Relaxed structures: amorphous Al34Ti13Te53 oxide

A learned potential made each cell by melting and quenching, and DFT then relaxed it at 0 K.

A cell of the glass, with its volume free (Al12O66Te19Ti5), relaxed in r2SCAN+rVV10:
102
Lattice="11.2698 0 0 0 11.2698 0 0 0 11.2698" pbc="T T T"
Te 6.769 2.578 0.049
Te 0.073 0.883 0.111
Te 3.128 3.304 0.28
Te 8.368 11.061 0.301
O 6.522 0.217 0.412
O 7.287 4.432 0.428
O 11.1 7.35 0.443
O 2.294 7.057 0.806
Al 10.77 5.569 0.933
O 8.063 9.025 0.874
O 9.075 6.23 0.963
Al 6.405 8.399 1.136
Ti 1.142 8.986 1.068
O 10.711 9.661 1.117
Al 9.625 8.103 1.189
O 4.449 2.623 1.439
O 10.421 3.845 1.406
O 0.683 1.597 1.858
O 6.624 6.86 1.888
O 2.794 9.641 1.856
O 7.09 2.393 1.963
O 2.95 4.52 1.999
Te 7.611 5.336 2.203
Al 2.25 6.129 2.257
O 5.476 9.281 2.329
O 0.478 5.802 2.488
Te 0.059 3.127 2.878
O 5.801 4.694 2.884
Te 6.133 1.034 2.973
O 9.537 7.704 2.955
O 0.843 8.532 3.099
Ti 4.328 3.863 3.243
Te 3.881 9.243 3.321
O 2.987 6.885 3.611
O 4.064 11.148 3.697
O 9.747 2.717 3.792
O 4.966 2.184 4.015
Te 11.041 7.298 3.981
O 10.553 0.285 4.115
O 7.58 1.006 4.133
O 3.468 4.457 4.731
O 1.823 1.217 4.754
Al 9.196 1.246 4.801
O 7.929 5.682 4.854
Te 8.126 9.383 4.911
Te 0.753 10.911 5.05
Ti 3.649 0.894 5.23
Al 3.45 6.351 5.223
O 5.236 6.508 5.191
O 10.192 8.563 5.36
O 6.299 9.963 5.36
O 8.804 10.882 5.906
O 0.537 3.448 5.964
O 6.179 3.799 6.052
O 3.119 10.728 6.111
Te 6.644 5.797 6.153
O 3.103 7.841 6.312
O 5.402 0.915 6.375
O 9.328 2.141 6.368
O 2.119 5.725 6.363
O 7.918 8.188 6.365
O 3.565 2.48 6.513
Te 10.055 3.856 6.531
Ti 2.248 3.949 6.648
O 0.171 0.112 6.797
O 11.267 6.881 7.221
Ti 9.718 7.72 7.156
Al 3.274 9.374 7.197
Te 6.278 10.74 7.207
Al 1.746 7.212 7.427
Te 5.203 2.987 7.466
O 4.177 4.614 7.695
O 5.002 9.406 7.666
O 1.684 8.999 7.924
O 9.963 9.241 8.086
Te 9.892 11.116 8.052
O 8.723 6.435 8.152
O 10.279 3.76 8.41
O 1.77 3.854 8.36
O 7.115 4.189 8.908
O 4.924 6.893 8.853
O 5.644 0.37 9.036
O 3.062 10.77 8.958
Al 3.781 5.595 9.134
O 2.254 6.506 9.06
Te 6.322 8.003 9.266
O 0.036 11.103 9.333
Al 1.486 10.036 9.384
Al 0.438 3.837 9.482
Te 8.377 5.285 9.69
O 8.519 10.523 9.809
O 3.827 1.968 10.133
Te 4.269 0.119 10.285
O 7.216 6.693 10.34
O 0.625 2.35 10.377
O 1.403 8.689 10.466
O 4.038 4.657 10.605
O 0.445 5.206 10.635
Al 1.33 6.887 10.588
O 5.582 8.689 10.848
O 8.473 1.911 10.892
O 1.597 11.064 11.268

A cell of the glass, with its volume free (Al12O64Te19Ti4), relaxed in r2SCAN+rVV10:
99
Lattice="11.1943 0 0 0 11.1943 0 0 0 11.1943" pbc="T T T"
O 2.347 5.239 0.025
O 9.146 0.142 0.307
Te 8.318 4.174 0.257
O 4.998 5.114 0.621
Te 7.292 0.615 0.781
O 2.71 0.63 0.878
O 7.43 5.759 1.079
Al 3.986 1.829 1.194
O 3.374 7.304 1.435
Te 4.567 8.757 1.446
Te 3.448 5.3 1.594
O 5.65 1.585 1.774
O 3.065 3.244 1.765
O 0.763 10.012 1.934
O 8.002 1.717 2.14
O 10.872 7.343 2.132
Te 10.273 9.305 2.16
Te 10.453 1.583 2.37
O 3.234 9.645 2.576
Al 2.167 11.183 2.574
Al 7.127 5.727 2.904
O 0.987 1.328 3.072
Al 6.453 2.554 3.075
O 3.56 1.129 3.203
O 7.536 4.028 3.208
O 9.756 0.027 3.255
Te 10.27 6.047 3.42
O 4.978 3.51 3.533
O 8.523 6.684 3.506
O 5.729 6.456 3.592
O 10.042 2.883 3.658
Te 3.294 2.836 3.954
Te 1.819 8.495 4.043
O 10.274 8.987 4.003
O 2.019 10.395 4.432
Al 8.514 3.124 4.562
O 7.043 2.026 4.688
O 3.317 7.638 4.723
O 11.023 6.596 5.023
Al 4.958 7.088 5.003
Al 9.732 10.381 4.971
Te 4.777 10.345 5.138
O 8.027 10.55 5.366
O 5.614 8.696 5.456
O 4.203 2.15 5.647
O 8.81 4.554 5.568
O 11.023 0.108 5.804
O 9.119 1.925 5.92
O 1.073 8.686 5.852
Te 11.068 1.994 6.268
Al 1.553 10.501 6.263
O 1.842 1.208 6.401
O 4.905 6.039 6.444
O 5.798 0.027 6.458
Ti 7.328 1.417 6.512
Al 10.817 7.653 6.51
O 9.726 9.129 6.502
O 3.493 10.3 6.584
O 2.436 3.982 6.717
Te 7.927 9.571 7.11
Te 8.012 4.936 7.229
Te 3.182 2.388 7.252
O 7.225 3.054 7.374
O 9.566 6.551 7.368
O 8.085 0.188 7.715
Te 3.846 5.637 7.952
O 1.069 10.084 7.962
O 11.041 1.84 8.11
O 0.574 7.303 8.063
Ti 4.613 10.923 8.224
O 4.701 3.98 8.373
O 5.573 1.3 8.496
O 9.291 4.375 8.472
O 3.133 8.169 8.702
O 5.524 9.533 8.822
Ti 10.321 5.947 9.026
Te 1.382 8.694 9.141
O 8.645 9.42 9.08
O 3.184 0.104 9.227
O 0.65 4.889 9.312
O 5.005 6.506 9.257
Ti 5.753 2.737 9.586
Te 10.053 0.904 9.724
O 7.644 6.766 9.668
Al 4.642 8.299 9.758
O 1.928 2.564 10.067
O 10.236 7.567 10.11
O 6.891 4.397 10.156
O 0.457 0.191 10.424
Al 2.111 0.807 10.425
Te 8.494 8.203 10.478
O 7.265 1.897 10.585
O 10.224 2.586 10.566
O 4.549 2.33 10.749
Al 6.159 6.071 10.722
Te 0.883 3.877 10.885
O 9.707 5.25 10.866
O 3.849 9.367 11.032
O 5.767 7.787 11.166

A cell of the glass, with its volume free (Al12O64Te18Ti5), relaxed in r2SCAN+rVV10:
99
Lattice="11.166 0 0 0 11.166 0 0 0 11.166" pbc="T T T"
O 1.7 6.105 0.126
O 7.3 6.057 0.164
Te 3.43 6.796 0.312
O 0.8 10.189 0.371
Ti 2.578 11.022 0.391
O 10.207 1.521 0.545
O 9.681 9.143 0.574
O 6.289 2.433 0.838
O 6.22 8.561 0.832
O 4.307 0.568 1.044
O 7.331 10.88 1.35
Te 7.559 7.277 1.526
O 0.801 3.619 1.576
O 3.946 5.537 1.591
Ti 0.396 1.808 1.716
Te 4.676 2.342 1.806
O 2.992 9.619 1.754
Te 11.134 9.208 1.921
O 1.987 0.976 2.209
Te 0.12 5.274 2.202
Te 7.689 1.439 2.254
O 10.931 10.879 2.715
O 6.431 6.521 2.782
O 9.692 4.556 2.877
Te 4.482 9.869 2.901
Al 4.965 5.522 3.004
O 5.912 1.377 3.1
O 9.546 8.634 3.086
O 5.461 3.864 3.217
O 10.669 2.035 3.334
O 4.321 8.116 3.514
O 8.509 0.188 3.641
O 1.12 5.269 3.797
Al 2.279 0.814 3.912
O 7.915 2.786 4.019
Al 9.608 3.257 4.147
O 2.968 2.356 4.343
O 3.47 10.699 4.29
Te 8.409 9.56 4.402
Al 10.564 0.453 4.475
O 4.026 5.811 4.451
Al 6.295 3.136 4.612
O 1.104 0.155 5.018
O 6.319 10.393 4.968
O 9.847 10.186 5.38
O 10.129 4.423 5.49
Al 0.686 5.121 5.46
Te 4.255 7.356 5.451
O 2.541 8.297 5.494
O 10.069 1.88 5.596
O 5.329 2.082 5.683
O 6.326 4.575 5.7
Te 3.55 2.609 6.122
Ti 2.454 10.257 6.222
O 1.165 3.665 6.34
O 0.568 6.596 6.37
O 3.028 0.912 6.764
O 3.225 6.284 6.827
Te 6.205 10.815 6.781
O 7.748 0.681 6.948
Te 10.471 3.121 6.957
Te 7.459 5.311 6.966
O 8.38 3.349 7.077
O 7.188 9.21 7.161
O 3.908 9.639 7.234
Ti 1.78 7.617 7.281
O 1.281 9.434 7.291
O 6.098 6.66 7.469
Te 9.955 7.403 8.008
Al 7.874 1.97 8.116
O 4.631 4.25 8.234
Al 6.788 8.022 8.378
O 9.949 5.455 8.51
Al 3.642 5.762 8.525
O 7.226 4.782 8.818
O 10.163 9.245 8.84
O 6.311 2.155 8.932
O 0.509 7.2 8.885
O 3.027 7.588 8.853
Al 3.889 9.131 8.92
O 9.335 1.675 9.045
O 2.093 4.893 9.022
O 8.296 7.331 9.104
O 5.587 8.831 9.395
Te 2.114 2.853 9.526
Te 5.653 3.754 9.751
Al 0.575 5.589 9.887
O 0.308 3.604 10.027
O 7.913 10.124 9.985
O 3.286 10.267 10.1
Ti 8.732 5.428 10.182
O 4.44 5.928 10.15
Te 9.902 10.393 10.261
Al 9.966 2.613 10.37
O 3.754 3.056 10.518
O 8.723 3.756 10.736
O 1.695 1.502 10.903
O 10.278 5.942 10.967
Te 6.309 10.256 10.985

A cell of the glass, with its volume free (Al12O64Te19Ti4), relaxed in r2SCAN+rVV10:
99
Lattice="11.3796 0 0 0 11.3796 0 0 0 11.3796" pbc="T T T"
O 1.11 3.055 0.035
O 1.137 0.181 0.098
Al 7.375 10.669 0.115
Te 4.137 0.308 0.273
O 0.709 5.818 0.376
Te 1.186 7.631 0.422
O 6.578 8.944 0.531
O 8.549 0.822 0.634
Al 9.166 2.59 0.7
O 8.626 7.175 0.739
Al 4.856 8.605 0.765
O 7.493 3.304 0.908
Al 0.96 1.682 1.058
O 10.082 4.084 1.197
O 4.039 10.095 1.206
O 10.658 1.611 1.633
O 4.818 3.925 1.577
Te 6.549 4.767 1.552
Te 9.864 11.169 1.668
O 7.88 10.338 1.862
O 4.835 1.2 1.988
O 4.892 7.525 2.104
Te 7.838 8.362 2.057
O 0.838 7.965 2.232
O 2.177 1.865 2.324
O 9.623 8.862 2.504
Ti 4.048 2.625 2.642
Al 10.861 7.94 3.312
O 6.892 4.79 3.383
O 9.958 6.439 3.424
O 9.47 0.171 3.521
O 7.826 2.213 3.489
O 3.377 5.991 3.493
O 3.256 9.064 3.783
O 1.036 11.177 3.911
O 0.981 5.291 4.026
Te 4.334 7.53 3.963
Te 7.656 0.446 4.106
Al 1.81 1.552 4.07
O 5.253 2.729 4.093
Te 10.547 4.818 4.154
O 2.855 3.106 4.37
Al 7.041 3.405 4.537
O 3.204 0.55 4.826
O 11.146 8.771 4.868
O 0.404 2.204 4.97
Ti 2.572 5.215 5.045
O 7.981 9.693 5.097
Te 2.185 10.343 5.17
O 8.481 3.977 5.457
O 8.208 1.003 5.829
Te 4.335 2.772 5.841
O 3.091 6.949 5.787
O 4.293 4.628 5.866
O 10.402 5.568 5.904
Te 10.926 0.899 6.048
O 6.321 2.811 6.146
Te 10.376 8.286 6.538
Te 6.727 9.394 6.453
O 1.632 4.768 6.625
O 1.175 0.118 6.67
O 6.1 11.16 6.797
Te 8.943 4.531 7.187
O 7.603 5.858 7.244
O 0.657 7.813 7.208
Ti 7.066 1.408 7.329
O 10.574 2.107 7.462
Al 3.435 7.272 7.485
O 10.313 9.896 7.564
O 3.259 9.009 7.909
Te 0.787 5.718 8.011
O 5.143 7.282 7.966
O 7.816 9.242 7.954
O 8.101 2.941 8.128
O 5.493 1.799 8.412
O 8.267 0.59 8.548
Al 6.35 6.135 8.469
O 2.438 6.362 8.617
O 5.501 4.617 8.687
Al 9.055 10.388 8.814
Al 9.553 1.849 8.935
O 1.626 1.445 9.091
Te 4.641 9.355 9.128
O 0.831 4.223 9.261
O 10.488 0.249 9.49
Te 0.972 11.174 9.599
Te 5.462 3.113 9.745
Al 1.904 2.985 9.851
O 7.21 6.579 9.935
O 3.545 10.735 9.909
O 3.623 3.164 9.965
O 9.81 5.629 10.151
Te 8.948 7.313 10.224
O 9.793 2.797 10.404
O 8.543 9.911 10.436
O 4.26 8.167 10.546
O 11.083 8.317 10.926
O 5.918 0.152 11.023
Ti 10.985 4.445 11.113

A cell of the glass, with its volume free (Al12O66Te19Ti5), relaxed in r2SCAN+rVV10:
102
Lattice="11.2652 0 0 0 11.2652 0 0 0 11.2652" pbc="T T T"
O 6.076 1.375 0.148
Te 5.446 10.808 0.116
Al 1.757 5.124 0.416
O 8.736 3.935 0.467
O 11.233 5.439 0.493
Ti 3.195 7.721 0.64
O 4.121 3.645 0.806
O 8.661 1.357 0.886
O 1.673 8.769 0.978
O 1.599 1.152 1.087
O 6.316 5.922 1.198
O 6.572 9.856 1.306
O 4.106 11.13 1.412
Te 8.092 6.298 1.605
Al 5.282 4.567 1.718
O 1.714 3.865 1.828
O 2.082 6.299 1.814
O 4.44 8.21 1.837
Te 0.443 2.426 1.889
Te 8.701 0.07 2.211
O 6.502 3.388 2.255
O 7.705 7.931 2.435
Al 5.972 8.549 2.638
O 4.35 5.231 3.047
O 10.044 1.084 3.08
Al 2.558 5.169 3.134
O 8.46 5.228 3.14
O 7.273 0.74 3.245
Te 3.585 10.374 3.357
Te 0.55 7.577 3.472
O 1.027 1.877 3.629
O 5.492 10.07 3.64
Te 7.581 3.552 3.774
O 3.592 0.866 4.029
O 0.935 9.276 4.045
O 5.799 7.357 4.078
O 1.955 6.55 4.282
O 2.534 3.895 4.366
Al 5.13 5.796 4.551
O 6.429 4.591 4.774
O 10.565 7.185 4.934
Ti 6.816 11.131 4.919
Ti 2.777 2.295 4.984
Te 10.908 1.524 5.113
O 10.163 3.178 5.111
O 8.537 10.575 5.071
O 3.483 9.484 5.211
Te 7.515 7.583 5.42
O 6.853 1.685 5.644
O 3.959 5.812 5.825
O 6.544 9.203 5.834
O 1.342 1.86 6.078
O 4.133 2.515 6.241
O 9.096 5.567 6.294
Al 4.831 9.504 6.326
O 5.314 11.195 6.25
Ti 2.39 6.407 6.364
Te 1.47 9.985 6.387
O 0.823 5.445 6.456
O 1.493 8.072 6.535
Al 9.216 9.995 6.622
O 6.469 6.668 6.659
O 8.845 8.275 6.722
Te 10.625 6.703 6.803
O 10.922 10.032 6.961
Te 5.622 1.807 7.128
O 6.396 3.578 7.435
Te 8.732 3.985 7.397
O 4.417 8.449 7.659
O 8.513 11.224 7.67
O 10.393 1.915 7.93
Al 5.722 7.348 8.121
O 2.306 9.97 8.1
O 2.754 6.521 8.248
O 10.447 4.547 8.262
Te 0.724 3.055 8.733
O 7.912 4.98 8.787
Al 2.804 8.334 8.795
O 6.908 8.419 8.828
Al 6.132 4.454 8.987
Te 9.438 0.662 9.145
O 5.25 5.99 9.08
O 4.317 3.735 9.18
Al 3.468 5.333 9.392
O 1.083 1.255 9.548
O 8.201 2.035 9.503
O 9.698 8.683 9.513
O 1.107 8.048 9.615
O 1.823 4.342 9.961
O 3.625 1.214 10.314
O 10.817 3.142 10.328
O 3.676 8.543 10.346
Te 7.993 8.731 10.285
O 7.801 10.583 10.296
O 6.385 3.6 10.54
Te 9.907 4.856 10.548
Te 2.02 0.142 10.724
Ti 4.664 2.692 10.701
O 3.222 6.013 11.01
O 0.05 10.501 10.977
Te 0.083 8.615 11.051
Al 7.635 2.472 11.182

A cell of the glass, with its volume free (Al12O66Te19Ti5), relaxed in r2SCAN+rVV10:
102
Lattice="11.1446 0 0 0 11.1446 0 0 0 11.1446" pbc="T T T"
O 1.337 9.291 0.123
O 5.973 2.004 0.62
Te 10.626 3.985 0.565
O 4.812 4.413 0.738
Te 6.817 5.438 0.693
O 8.822 5.786 0.886
O 1.138 2.945 0.98
Te 0.013 10.23 1.092
O 3.813 8.256 1.218
O 7.919 8.217 1.344
O 1.75 0.488 1.51
O 10.571 7.506 1.472
Te 7.41 0.92 1.582
O 6.29 10.609 1.566
Te 2.331 7.281 1.841
Ti 5.114 3.081 2.077
O 6.958 4.223 2.146
O 3.591 2.276 2.192
O 10.558 4.679 2.422
Te 6.396 8.517 2.367
O 6.361 6.552 2.611
Te 9.656 6.443 2.714
O 10.96 1.959 2.906
O 8.698 0.011 2.997
Ti 1.807 1.91 2.976
O 1.602 8.559 2.993
O 6.511 1.839 3.054
O 3.259 6.418 3.228
O 1.906 3.857 3.451
O 4.86 4.265 3.724
Al 6.408 5.222 3.822
O 0.225 6.418 3.906
O 7.423 8.826 3.925
Al 3.235 4.87 4.046
O 10.279 9.037 3.992
Te 9.691 2.387 4.198
O 2.024 0.985 4.374
Al 0.719 4.761 4.433
O 4.744 0.622 4.636
O 8.02 5.129 4.55
Al 0.609 8.117 4.561
Te 8.844 10.07 4.599
Te 3.303 9.991 4.707
O 4.638 8.653 5.004
Te 6.411 1.125 5.1
O 10.753 3.63 5.189
O 9.923 0.913 5.318
O 1.781 9.101 5.445
O 2.15 5.14 5.527
O 5.948 6.26 5.478
O 6.251 2.949 5.662
Al 7.681 6.125 5.933
O 8.544 7.662 6.072
O 0.154 7.363 6.244
Al 4.929 7.48 6.259
O 3.541 10.432 6.577
O 10.068 9.827 6.691
O 3.448 6.887 7.035
O 6.144 0.44 7.12
O 4.142 2.184 7.109
Te 0.753 10.869 7.206
Te 5.321 3.607 7.326
Al 2.12 5.679 7.269
Te 9.935 8.035 7.323
O 7.754 5.443 7.545
Ti 3.938 0.485 7.835
Te 0.225 2.878 7.801
O 9.505 3.129 7.866
O 0.515 4.987 7.893
O 5.482 7.91 7.964
Te 7.834 0.418 8.12
O 10.734 0.916 8.119
O 3.099 4.455 8.21
O 6.864 2.88 8.269
O 2.177 0.636 8.399
O 0.708 9.434 8.409
O 7.688 9.743 8.448
Al 3.845 7.323 8.724
Ti 8.407 4.344 8.754
O 1.894 6.766 9.022
Al 6.698 8.464 9.14
O 4.662 11.069 9.41
O 4.821 3.202 9.505
Al 0.249 5.87 9.475
O 9.749 5.097 9.627
O 3.191 8.768 9.604
O 0.555 2.892 9.693
Al 1.302 8.411 9.691
O 7.324 0.971 9.846
O 4.521 6.074 9.809
O 7.984 7.479 9.819
O 10.853 7.515 9.944
Al 6.405 2.517 10.097
Te 3.54 4.504 10.125
O 7.398 3.999 10.476
O 5.724 8.835 10.573
O 11.095 0.568 10.911
Te 1.611 1.512 10.93
Te 4.192 9.831 10.894
O 0.675 5.275 11.123
Ti 9.262 7.845 11.057
O 9.693 9.626 11.097
